Relaxed structures from a DFT study of interstitial O in In2O3 (Ia-3)

They can include metastable forms and reference structures, such as a clean host or a free molecule. Learned potentials proposed many of the starting structures, and made any amorphous part.

A periodic cell (In64O97), relaxed in DD-r2SCAN (23.2% exact exchange):
161
Lattice="-10.079 0 10.079 -10.079 0 -10.079 0 -10.079 -10.079" pbc="T T T"
In -10.423 -10.076 -17.642
O -8.89 -8.971 -16.687
O -11.638 -8.887 -16.229
In -10.079 -7.556 -15.472
In -7.565 -9.739 -15.13
O -13.56 -8.889 -14.014
O -8.963 -8.514 -13.954
O -11.185 -6.596 -13.945
O -6.212 -8.984 -13.583
In -14.771 -10.076 -12.601
In -9.724 -10.073 -12.611
In -12.594 -7.558 -12.604
In -7.519 -7.551 -12.636
In -10.426 -5.02 -12.619
O -8.839 -6.098 -11.703
O -11.245 -8.962 -11.647
O -8.446 -8.888 -11.271
O -14.008 -8.524 -11.268
O -3.942 -8.525 -11.273
O -6.128 -6.581 -11.273
O -11.185 -3.47 -11.267
O -11.619 -6.198 -11.235
In -9.981 -7.497 -10.564
In -12.611 -9.75 -10.093
In -2.527 -9.738 -10.077
In -7.536 -5.354 -10.077
In -12.594 -4.714 -10.078
In -15.12 -7.561 -9.735
In -5.05 -7.563 -9.737
In -10.079 -2.515 -9.738
O -11.479 -8.157 -9.082
O -16.679 -8.887 -8.976
O -6.621 -8.896 -8.973
O -13.58 -6.226 -8.959
O -3.487 -6.23 -8.976
O -8.52 -3.826 -8.979
O -11.638 -1.188 -8.974
O -10.227 -8.888 -8.947
O -1.116 -8.523 -8.891
O -8.962 -6.531 -8.941
O -14.008 -3.477 -8.892
O -13.947 -8.981 -8.504
O -3.863 -8.972 -8.527
O -6.235 -6.162 -8.517
O -16.314 -6.142 -8.521
O -11.273 -3.938 -8.523
O -8.893 -1.099 -8.52
In -17.639 -7.557 -7.561
In -7.608 -7.586 -7.584
In -2.525 -7.559 -7.564
In -9.753 -5.052 -7.572
In -4.713 -5.053 -7.557
In -14.781 -5.023 -7.573
In -12.596 -2.516 -7.561
In -7.57 -2.523 -7.559
In -12.695 -7.558 -7.455
O -11.286 -6.162 -6.576
O -1.192 -6.14 -6.607
O -16.296 -3.942 -6.588
O -6.241 -3.941 -6.597
O -13.921 -1.101 -6.596
O -8.855 -9.017 -6.508
O -11.623 -8.934 -6.19
O -16.223 -8.522 -6.232
O -6.142 -8.516 -6.237
O -14.053 -6.562 -6.197
O -3.93 -6.6 -6.231
O -8.54 -6.247 -6.164
O -8.985 -3.5 -6.23
O -11.179 -1.556 -6.23
O -18.599 -6.224 -6.146
O -3.5 -3.858 -6.145
O -13.554 -3.845 -6.144
O -6.608 -1.196 -6.147
In -10.078 -7.575 -5.371
In -15.106 -2.516 -5.375
In -5.053 -2.528 -5.376
In -7.525 -9.744 -5.009
In -12.596 -5.366 -5.022
In -2.523 -5.383 -5.045
In -17.635 -4.696 -5.04
In -7.571 -4.712 -5.047
In -12.593 -0.338 -5.04
In -15.121 -7.566 -4.689
In -5.042 -7.557 -4.706
In -10.075 -2.521 -4.7
O -13.549 -8.887 -3.942
O -16.655 -6.22 -3.948
O -6.605 -6.232 -3.937
O -1.567 -3.851 -3.932
O -11.63 -3.847 -3.925
O -6.154 -3.49 -3.85
O -8.518 -1.193 -3.935
O -8.979 -8.517 -3.821
O -11.184 -6.601 -3.846
O -16.22 -3.479 -3.849
O -14.005 -1.555 -3.845
O -3.943 -1.563 -3.842
O -6.221 -8.965 -3.472
O -13.92 -6.146 -3.473
O -3.855 -6.148 -3.486
O -18.96 -3.926 -3.481
O -8.891 -3.936 -3.481
O -11.262 -1.104 -3.484
In -9.74 -10.076 -2.511
In -12.597 -7.56 -2.513
In -7.563 -7.557 -2.512
In -15.447 -5.03 -2.521
In -10.418 -5.04 -2.513
In -5.383 -5.041 -2.521
In -17.629 -2.511 -2.517
In -12.589 -2.516 -2.518
In -7.562 -2.523 -2.515
In -2.524 -2.521 -2.511
In -4.702 -0.006 -2.515
O -11.274 -8.974 -1.55
O -8.891 -6.145 -1.552
O -13.921 -3.927 -1.557
O -3.851 -3.94 -1.553
O -16.302 -1.096 -1.556
O -6.234 -1.111 -1.556
O -6.143 -6.6 -1.19
O -11.183 -3.478 -1.182
O -19.047 -1.555 -1.189
O -8.981 -1.549 -1.178
O -8.525 -8.888 -1.095
O -11.635 -6.226 -1.102
O -6.599 -3.854 -1.105
O -16.664 -3.837 -1.109
O -13.558 -1.194 -1.106
O -3.485 -1.189 -1.105
In -10.082 -7.561 -0.336
In -15.119 -2.515 -0.341
In -5.041 -2.521 -0.343
In -7.562 -5.388 0
In -12.602 -4.7 0.002
In -17.64 -0.339 0.003
In -7.579 -0.34 0.002
In -10.087 -2.514 0.352
O -8.526 -3.872 1.104
O -8.981 -6.604 1.194
O -14.031 -3.493 1.187
O -16.228 -1.559 1.189
O -6.132 -1.553 1.187
O -11.656 -1.159 1.152
O -11.278 -3.92 1.56
O -8.852 -1.188 1.586
In -9.74 -5.035 2.519
In -7.522 -2.554 2.515
In -12.636 -2.526 2.512
In -15.474 -0.008 2.521
In -5.385 0.001 2.526
In -10.326 -0.176 2.685
O -13.943 -1.111 3.494
O -8.967 -3.479 3.855
O -11.224 -1.636 3.902
O -6.581 -1.2 3.944
In -12.615 -0.357 5.051
In -10.068 -2.538 5.412
O -8.52 -1.188 6.153
O -11.269 -1.105 6.604

A periodic cell (In64O97, charge +2), relaxed in r2SCAN:
161
Lattice="-10.1569 0 10.1569 -10.1569 0 -10.1569 0 -10.1569 -10.1569" pbc="T T T"
In -10.497 -10.141 -17.769
O -8.959 -9.033 -16.788
O -11.724 -8.947 -16.33
In -10.166 -7.613 -15.551
In -7.623 -9.812 -15.233
O -13.679 -8.973 -14.136
O -9.062 -8.578 -14.023
O -11.283 -6.631 -13.905
O -6.285 -9.028 -13.681
In -10.408 -5.018 -12.787
In -4.745 -10.132 -12.704
In -12.731 -7.696 -12.722
In -7.627 -7.611 -12.713
O -11.342 -8.987 -11.678
O -9.086 -6.226 -11.688
O -14.142 -8.641 -11.372
O -3.973 -8.573 -11.368
O -6.24 -6.647 -11.36
O -11.211 -3.546 -11.413
O -8.545 -8.989 -11.295
O -11.923 -6.369 -10.844
In -10.035 -7.754 -10.407
In -2.541 -9.802 -10.158
In -12.718 -4.37 -10.191
In -12.689 -9.844 -10.132
In -7.622 -5.418 -10.149
In -15.388 -7.744 -9.903
In -5.085 -7.617 -9.816
In -10.125 -2.522 -9.799
O -12.667 -6.953 -9.741
O -13.849 -6.159 -9.578
O -11.732 -1.213 -9.053
O -16.848 -8.997 -9.011
O -6.654 -8.96 -9.043
O -3.509 -6.289 -9.024
O -8.605 -3.889 -9.035
O -11.187 -8.714 -8.884
O -1.116 -8.584 -8.947
O -9.019 -6.657 -8.94
O -14.178 -3.49 -8.925
O -14.041 -8.953 -8.59
O -3.879 -9.043 -8.589
O -16.373 -6.216 -8.607
O -6.274 -6.193 -8.59
O -11.377 -3.938 -8.582
O -8.961 -1.116 -8.573
In -5.418 -10.152 -7.619
In -17.782 -7.608 -7.596
In -7.592 -7.619 -7.597
In -2.545 -7.617 -7.598
In -9.817 -5.085 -7.618
In -4.739 -5.083 -7.609
In -14.944 -5.045 -7.578
In -12.695 -2.504 -7.576
In -7.619 -2.541 -7.607
In -12.625 -7.784 -7.481
O -11.361 -6.233 -6.686
O -8.929 -9.052 -6.633
O -1.196 -6.193 -6.577
O -6.284 -3.963 -6.649
O -16.447 -3.95 -6.638
O -14.037 -1.108 -6.634
O -14.095 -6.652 -6.399
O -16.344 -8.575 -6.283
O -6.175 -8.589 -6.274
O -9.058 -3.513 -6.281
O -11.263 -1.552 -6.267
O -3.961 -6.638 -6.248
O -18.747 -6.273 -6.178
O -8.588 -6.272 -6.193
O -13.675 -3.886 -6.201
O -3.52 -3.873 -6.176
O -6.649 -1.191 -6.191
O -11.652 -9.015 -6.104
In -10.112 -7.615 -5.402
In -15.238 -2.52 -5.409
In -5.091 -2.536 -5.43
In -7.599 -9.817 -5.072
In -12.677 -5.415 -5.101
In -2.561 -5.412 -5.052
In -17.76 -4.727 -5.09
In -7.621 -4.728 -5.078
In -12.687 -0.345 -5.07
In -15.238 -7.61 -4.758
In -5.091 -7.616 -4.727
In -10.155 -2.537 -4.728
O -13.674 -8.947 -3.988
O -16.813 -6.272 -3.967
O -6.646 -6.272 -3.97
O -11.73 -3.872 -3.975
O -1.541 -3.87 -3.983
O -8.594 -1.192 -3.964
O -9.037 -8.593 -3.868
O -11.273 -6.639 -3.903
O -16.334 -3.507 -3.881
O -6.194 -3.506 -3.88
O -14.109 -1.578 -3.875
O -3.98 -1.55 -3.895
O -14.047 -6.191 -3.574
O -6.276 -9.043 -3.502
O -3.87 -6.205 -3.456
O -8.962 -3.964 -3.509
O -19.062 -3.936 -3.536
O -11.362 -1.104 -3.487
In -12.696 -7.617 -2.559
In -7.643 -7.614 -2.554
In -2.539 -2.499 -2.602
In -14.905 -0.036 -2.552
In -9.811 -10.151 -2.53
In -15.578 -5.082 -2.546
In -10.508 -5.079 -2.542
In -5.435 -5.076 -2.54
In -12.697 -2.552 -2.529
In -17.746 -2.522 -2.543
In -7.626 -2.541 -2.547
In -9.816 -0.01 -2.537
O -11.36 -9.041 -1.573
O -8.978 -6.194 -1.565
O -14.044 -3.982 -1.568
O -3.887 -3.883 -1.624
O -16.432 -1.121 -1.554
O -6.283 -1.104 -1.588
O -6.244 -6.654 -1.223
O -11.279 -3.523 -1.198
O -19.204 -1.583 -1.203
O -9.044 -1.574 -1.195
O -8.585 -8.964 -1.104
O -11.741 -6.287 -1.13
O -16.819 -3.887 -1.119
O -6.641 -3.884 -1.118
O -13.664 -1.212 -1.103
O -3.495 -1.196 -1.122
In -5.116 -2.498 -0.37
In -10.162 -7.617 -0.34
In -15.235 -2.557 -0.332
In -7.631 -5.418 -0.005
In -12.701 -4.755 0.002
In -17.792 -0.369 0.001
In -7.605 -0.362 0.004
In -10.16 -2.565 0.338
O -8.582 -3.892 1.121
O -11.728 -1.238 1.122
O -9.024 -6.652 1.208
O -14.124 -3.528 1.203
O -16.352 -1.573 1.203
O -6.188 -1.567 1.198
O -11.356 -3.996 1.573
O -8.944 -1.143 1.56
In -12.702 -2.564 2.534
In -7.616 -2.54 2.534
In -15.582 -0.004 2.549
In -9.819 -5.084 2.553
In -10.442 -0.081 2.588
O -14.029 -1.099 3.488
O -9.035 -3.506 3.875
O -11.285 -1.601 3.884
O -6.643 -1.2 3.958
In -12.708 -0.365 5.087
In -10.126 -2.512 5.401
O -8.577 -1.189 6.202
O -11.342 -1.113 6.639

A periodic cell (In64O97, charge +1, net moment 1 μB), relaxed in r2SCAN:
161
Lattice="-10.1569 0 10.1569 -10.1569 0 -10.1569 0 -10.1569 -10.1569" pbc="T T T"
In -10.499 -10.154 -17.777
O -8.953 -9.037 -16.816
O -11.724 -8.953 -16.354
In -10.155 -7.611 -15.592
In -7.625 -9.82 -15.249
O -13.662 -8.962 -14.113
O -9.041 -8.581 -14.05
O -11.274 -6.655 -14.044
O -6.265 -9.06 -13.684
In -12.702 -7.618 -12.705
In -7.569 -7.613 -12.742
In -10.516 -5.045 -12.728
O -8.89 -6.116 -11.822
O -11.337 -9.04 -11.661
O -14.119 -8.598 -11.354
O -3.966 -8.59 -11.358
O -6.181 -6.642 -11.359
O -8.53 -8.947 -11.345
O -11.712 -6.252 -11.322
O -11.275 -3.505 -11.349
In -10.043 -7.518 -10.735
In -12.764 -9.864 -10.197
In -2.541 -9.814 -10.153
In -7.588 -5.404 -10.158
In -12.693 -4.749 -10.148
In -15.235 -7.607 -9.815
In -5.079 -7.619 -9.815
In -10.158 -2.54 -9.813
O -11.49 -8.147 -9.085
O -16.784 -8.959 -9.043
O -6.668 -8.961 -9.041
O -1.12 -8.588 -8.958
O -9.051 -6.641 -9.028
O -13.663 -6.294 -9.008
O -3.511 -6.269 -9.041
O -8.594 -3.892 -9.042
O -14.113 -3.508 -8.961
O -11.725 -1.2 -9.04
O -10.338 -8.836 -8.902
O -14.01 -9.06 -8.584
O -3.889 -9.037 -8.592
O -16.43 -6.189 -8.589
O -6.283 -6.205 -8.586
O -11.359 -3.972 -8.584
O -8.959 -1.121 -8.584
In -17.768 -7.611 -7.617
In -7.63 -7.633 -7.627
In -2.539 -7.616 -7.622
In -14.897 -5.051 -7.631
In -9.837 -5.1 -7.629
In -4.744 -5.088 -7.614
In -7.631 -2.553 -7.616
In -12.69 -2.534 -7.616
In -12.851 -7.631 -7.444
O -1.198 -6.18 -6.658
O -6.29 -3.975 -6.651
O -8.929 -9.078 -6.574
O -11.387 -6.235 -6.633
O -16.423 -3.964 -6.643
O -14.029 -1.111 -6.648
O -16.337 -8.593 -6.283
O -6.188 -8.582 -6.28
O -3.959 -6.651 -6.278
O -9.058 -3.533 -6.278
O -11.265 -1.566 -6.272
O -11.715 -9.022 -6.236
O -14.191 -6.595 -6.223
O -18.74 -6.267 -6.193
O -8.608 -6.295 -6.227
O -13.655 -3.876 -6.193
O -3.528 -3.884 -6.196
O -6.661 -1.209 -6.198
In -10.157 -7.629 -5.407
In -5.096 -2.55 -5.418
In -15.226 -2.534 -5.42
In -2.546 -5.424 -5.087
In -17.77 -4.728 -5.082
In -7.632 -4.747 -5.085
In -12.688 -0.338 -5.082
In -7.582 -9.817 -5.046
In -12.698 -5.4 -5.05
In -15.246 -7.628 -4.71
In -5.08 -7.61 -4.739
In -10.151 -2.538 -4.736
O -13.655 -8.954 -3.97
O -16.786 -6.266 -3.978
O -6.662 -6.279 -3.97
O -11.716 -3.875 -3.954
O -1.589 -3.882 -3.959
O -8.585 -1.2 -3.961
O -9.045 -8.584 -3.858
O -11.272 -6.647 -3.878
O -16.348 -3.504 -3.881
O -6.204 -3.516 -3.882
O -14.112 -1.569 -3.881
O -3.978 -1.58 -3.87
O -6.269 -9.029 -3.5
O -14.029 -6.197 -3.492
O -3.887 -6.197 -3.51
O -19.109 -3.954 -3.512
O -8.961 -3.962 -3.506
O -11.355 -1.104 -3.499
In -14.9 -0.009 -2.558
In -9.815 -10.154 -2.526
In -12.691 -7.615 -2.527
In -7.622 -7.613 -2.531
In -15.569 -5.07 -2.543
In -10.494 -5.076 -2.528
In -5.428 -5.077 -2.543
In -17.769 -2.531 -2.54
In -12.692 -2.547 -2.548
In -7.617 -2.541 -2.536
In -2.548 -2.542 -2.523
In -9.803 -0.002 -2.549
In -4.734 -0.005 -2.529
O -11.356 -9.038 -1.562
O -8.958 -6.193 -1.563
O -14.033 -3.962 -1.571
O -3.881 -3.976 -1.561
O -16.431 -1.11 -1.571
O -6.279 -1.118 -1.57
O -6.188 -6.649 -1.201
O -11.271 -3.492 -1.189
O -19.194 -1.572 -1.196
O -9.04 -1.55 -1.181
O -8.584 -8.958 -1.102
O -11.72 -6.267 -1.109
O -16.8 -3.874 -1.123
O -6.651 -3.881 -1.115
O -13.679 -1.227 -1.125
O -3.511 -1.199 -1.11
In -10.155 -7.617 -0.334
In -15.251 -2.55 -0.348
In -5.078 -2.543 -0.345
In -7.62 -5.424 0
In -12.696 -4.731 0
In -17.776 -0.343 0.004
In -7.615 -0.34 -0.003
In -10.155 -2.527 0.348
O -8.59 -3.889 1.113
O -9.042 -6.648 1.205
O -14.131 -3.508 1.192
O -16.358 -1.578 1.196
O -6.183 -1.566 1.194
O -11.706 -1.085 1.176
O -11.361 -3.915 1.572
O -8.931 -1.166 1.597
In -9.815 -5.064 2.54
In -7.581 -2.566 2.533
In -12.741 -2.539 2.528
In -15.596 -0.015 2.538
In -5.42 0.001 2.544
In -10.39 -0.228 2.786
O -14.052 -1.115 3.514
O -9.037 -3.492 3.883
O -11.336 -1.679 3.953
O -6.636 -1.201 3.969
In -12.725 -0.368 5.108
In -10.147 -2.564 5.467
O -8.589 -1.192 6.2
O -11.357 -1.118 6.662

A periodic cell (In64O97), relaxed in r2SCAN:
161
Lattice="-10.1569 0 10.1569 -10.1569 0 -10.1569 0 -10.1569 -10.1569" pbc="T T T"
In -10.504 -10.154 -17.778
O -8.96 -9.039 -16.818
O -11.729 -8.958 -16.356
In -10.157 -7.614 -15.593
In -7.624 -9.814 -15.247
O -13.664 -8.959 -14.122
O -9.031 -8.578 -14.063
O -11.272 -6.647 -14.055
O -6.259 -9.052 -13.686
In -14.884 -10.154 -12.699
In -9.799 -10.151 -12.709
In -12.691 -7.617 -12.703
In -7.577 -7.609 -12.734
In -10.507 -5.058 -12.717
O -8.907 -6.145 -11.796
O -11.332 -9.031 -11.74
O -8.51 -8.957 -11.359
O -14.114 -8.588 -11.354
O -3.971 -8.589 -11.358
O -6.177 -6.633 -11.359
O -11.273 -3.496 -11.352
O -11.71 -6.244 -11.325
In -10.058 -7.555 -10.647
In -12.707 -9.824 -10.171
In -2.547 -9.813 -10.154
In -7.594 -5.395 -10.155
In -12.69 -4.75 -10.156
In -15.236 -7.62 -9.81
In -5.089 -7.621 -9.812
In -10.157 -2.535 -9.813
O -11.574 -8.21 -9.158
O -16.809 -8.957 -9.043
O -10.296 -8.966 -9.023
O -6.673 -8.967 -9.042
O -1.126 -8.588 -8.961
O -9.03 -6.582 -9.012
O -13.681 -6.275 -9.026
O -3.513 -6.277 -9.044
O -8.585 -3.857 -9.046
O -14.114 -3.504 -8.963
O -11.729 -1.197 -9.042
O -14.055 -9.05 -8.569
O -3.894 -9.041 -8.591
O -16.438 -6.192 -8.586
O -6.282 -6.212 -8.582
O -11.358 -3.967 -8.588
O -8.963 -1.109 -8.585
In -17.775 -7.615 -7.619
In -7.669 -7.645 -7.644
In -2.544 -7.618 -7.622
In -14.894 -5.062 -7.632
In -9.828 -5.091 -7.631
In -4.749 -5.093 -7.615
In -12.693 -2.536 -7.619
In -7.629 -2.542 -7.617
In -12.794 -7.618 -7.51
O -1.2 -6.19 -6.66
O -8.926 -9.086 -6.56
O -11.372 -6.212 -6.628
O -16.421 -3.971 -6.641
O -6.289 -3.97 -6.649
O -14.03 -1.111 -6.648
O -16.35 -8.587 -6.279
O -6.192 -8.581 -6.284
O -3.959 -6.652 -6.278
O -9.053 -3.526 -6.277
O -11.267 -1.57 -6.277
O -11.715 -9.005 -6.236
O -14.162 -6.613 -6.243
O -18.741 -6.27 -6.195
O -8.605 -6.295 -6.213
O -13.658 -3.877 -6.193
O -3.526 -3.889 -6.194
O -6.66 -1.204 -6.196
In -10.156 -7.634 -5.413
In -15.223 -2.536 -5.418
In -5.092 -2.548 -5.418
In -12.693 -5.408 -5.06
In -2.542 -5.425 -5.085
In -17.772 -4.732 -5.079
In -7.63 -4.748 -5.085
In -12.69 -0.342 -5.079
In -7.584 -9.817 -5.048
In -15.237 -7.625 -4.724
In -5.081 -7.615 -4.741
In -10.153 -2.54 -4.736
O -13.653 -8.958 -3.97
O -16.785 -6.266 -3.977
O -6.658 -6.279 -3.966
O -11.721 -3.878 -3.953
O -1.58 -3.881 -3.961
O -8.583 -1.201 -3.963
O -9.047 -8.582 -3.851
O -11.272 -6.653 -3.876
O -16.347 -3.505 -3.881
O -6.203 -3.515 -3.881
O -14.112 -1.568 -3.876
O -3.972 -1.577 -3.873
O -6.268 -9.033 -3.498
O -14.03 -6.196 -3.498
O -3.886 -6.197 -3.512
O -19.108 -3.955 -3.507
O -8.961 -3.965 -3.507
O -11.348 -1.115 -3.51
In -9.814 -10.154 -2.53
In -12.695 -7.618 -2.531
In -7.622 -7.616 -2.531
In -15.567 -5.069 -2.541
In -10.499 -5.079 -2.532
In -5.425 -5.081 -2.541
In -17.765 -2.53 -2.537
In -12.686 -2.536 -2.538
In -7.621 -2.542 -2.534
In -2.543 -2.54 -2.53
In -4.737 -0.006 -2.534
O -11.36 -9.042 -1.563
O -8.961 -6.194 -1.565
O -14.03 -3.955 -1.571
O -3.882 -3.969 -1.566
O -16.426 -1.106 -1.569
O -6.28 -1.121 -1.569
O -6.192 -6.652 -1.198
O -11.271 -3.504 -1.19
O -19.193 -1.568 -1.197
O -9.049 -1.562 -1.186
O -8.589 -8.958 -1.104
O -11.726 -6.273 -1.112
O -16.794 -3.868 -1.12
O -6.651 -3.885 -1.115
O -13.661 -1.202 -1.117
O -3.511 -1.197 -1.114
In -10.159 -7.62 -0.339
In -15.236 -2.534 -0.345
In -5.08 -2.541 -0.347
In -7.621 -5.43 0
In -12.699 -4.736 0.002
In -17.777 -0.343 0.004
In -7.637 -0.343 0.001
In -10.166 -2.532 0.355
O -8.591 -3.902 1.114
O -9.048 -6.656 1.202
O -14.139 -3.52 1.194
O -16.355 -1.572 1.197
O -6.182 -1.567 1.195
O -11.749 -1.168 1.163
O -11.364 -3.949 1.574
O -8.923 -1.196 1.599
In -9.814 -5.073 2.538
In -7.581 -2.573 2.534
In -12.735 -2.546 2.531
In -15.595 -0.008 2.541
In -5.428 0.001 2.545
In -10.411 -0.176 2.706
O -14.053 -1.122 3.521
O -9.035 -3.505 3.886
O -11.314 -1.651 3.934
O -6.634 -1.207 3.973
In -12.713 -0.361 5.092
In -10.146 -2.557 5.454
O -8.584 -1.195 6.203
O -11.355 -1.115 6.657
